Relaxed surfaces of SiBCuS4 (I-4)

Miller indices refer to the conventional cell with roughly a = 4.7 Å, c = 10.6 Å. A slab's termination, or an adsorbate's site, needn't be the most stable one. Unless it was free, the lattice is the bulk crystal's, which may come from another functional.

A (001) slab (6 B, 6 Cu, 24 S and 6 Si atoms), relaxed in r2SCAN+rVV10 with the first 16 atoms held:
42
Lattice="4.6813 0 0 0 9.3626 0 0 0 30.0369" pbc="T T F"
Cu 0 2.341 12.369
Cu 0 7.022 12.369
S 1.317 1.199 13.794
S 3.365 3.482 13.794
S 1.317 5.881 13.794
S 3.365 8.163 13.794
Si 0 0 15.018
B 2.341 2.341 15.018
Si 0 4.681 15.018
B 2.341 7.022 15.018
S 3.482 1.317 16.243
S 1.199 3.365 16.243
S 3.482 5.998 16.243
S 1.199 8.046 16.243
Cu 2.341 0 17.668
Cu 2.341 4.681 17.668
Cu 2.341 0 7.745
S 0.89 1.285 8.491
S 3.58 3.644 8.489
S 1.101 5.719 8.489
S 3.791 8.078 8.491
B 0 0 9.737
Si 2.364 2.427 9.72
B 0 4.681 9.712
Si 2.318 6.935 9.72
S 3.516 1.017 10.925
S 1.165 8.346 10.925
S 1.132 3.661 10.978
S 3.549 5.701 10.978
S 1.031 1.161 19.052
S 3.65 3.521 19.052
S 1.003 5.819 19.115
S 3.678 8.225 19.115
B 4.657 0.108 20.302
Si 2.341 2.341 20.321
B 0.025 4.573 20.303
Si 2.341 7.022 20.318
S 3.619 1.132 21.537
S 1.062 3.549 21.537
S 3.405 5.548 21.556
S 1.276 8.496 21.556
Cu 0 7.022 22.266

A (001) slab (8 B, 8 Cu, 32 S and 8 Si atoms), relaxed in r2SCAN+rVV10 with the first 18 atoms held:
56
Lattice="4.6813 0 0 0 9.3626 0 0 0 35.3358" pbc="T T F"
Si 0 0 15.018
B 2.341 2.341 15.018
Si 0 4.681 15.018
B 2.341 7.022 15.018
S 3.482 1.317 16.243
S 1.199 3.365 16.243
S 3.482 5.998 16.243
S 1.199 8.046 16.243
Cu 2.341 0 17.668
Cu 2.341 4.681 17.668
S 1.024 1.141 19.093
S 3.657 3.54 19.093
S 1.024 5.823 19.093
S 3.657 8.221 19.093
B 0 0 20.317
Si 2.341 2.341 20.317
B 0 4.681 20.317
Si 2.341 7.022 20.317
Cu 2.341 0 7.739
S 0.89 1.288 8.479
S 3.58 3.648 8.495
S 1.102 5.715 8.495
S 3.791 8.075 8.479
B 0 0 9.722
Si 2.358 2.429 9.718
B 0 4.681 9.722
Si 2.323 6.934 9.718
S 3.512 1.009 10.911
S 1.17 8.354 10.911
S 1.128 3.653 10.986
S 3.553 5.71 10.986
Cu 4.657 2.311 12.363
Cu 0.024 7.052 12.363
S 1.313 1.195 13.794
S 3.363 3.476 13.793
S 1.318 5.886 13.793
S 3.368 8.167 13.794
S 3.539 1.03 21.544
S 1.139 3.661 21.541
S 3.543 5.702 21.541
S 1.142 8.333 21.544
Cu 4.662 2.37 22.974
Cu 0.019 6.993 22.974
S 1.306 1.188 24.346
S 3.376 8.175 24.346
S 3.339 3.485 24.426
S 1.342 5.877 24.426
Si 0 0 25.612
B 2.362 2.23 25.604
Si 0 4.681 25.633
B 2.319 7.133 25.604
S 3.403 1.203 26.833
S 1.279 8.159 26.833
S 1.063 3.203 26.867
S 3.618 6.159 26.867
Cu 2.341 4.681 27.563
